Relaxed structures from a DFT study of gaseous GeBrI; name: bromoiodogermylene

They can include metastable forms and fragments. An ion may have rearranged or come apart. Learned potentials proposed many of the starting structures.

The neutral form of GeBrI (1 Br, 1 Ge and 1 I atoms, singlet), relaxed in ωB97X-D3(BJ):
3
pbc="F F F"
Ge -0.557 0.164 -0.86
Br 1.357 -1.138 -0.649
I -0.799 0.974 1.509

The cation of GeBrI (1 Br, 1 Ge and 1 I atoms, charge +1, doublet), relaxed in ωB97X-D3(BJ):
3
pbc="F F F"
Ge -0.376 0.096 -0.662
Br 1.403 -1.221 -0.764
I -1.027 1.125 1.426

The anion of GeBrI (1 Br, 1 Ge and 1 I atoms, charge -1, doublet), relaxed in ωB97X-D3(BJ):
3
pbc="F F F"
Ge -0.55 0.144 -0.959
Br 1.465 -1.208 -0.549
I -0.914 1.064 1.508
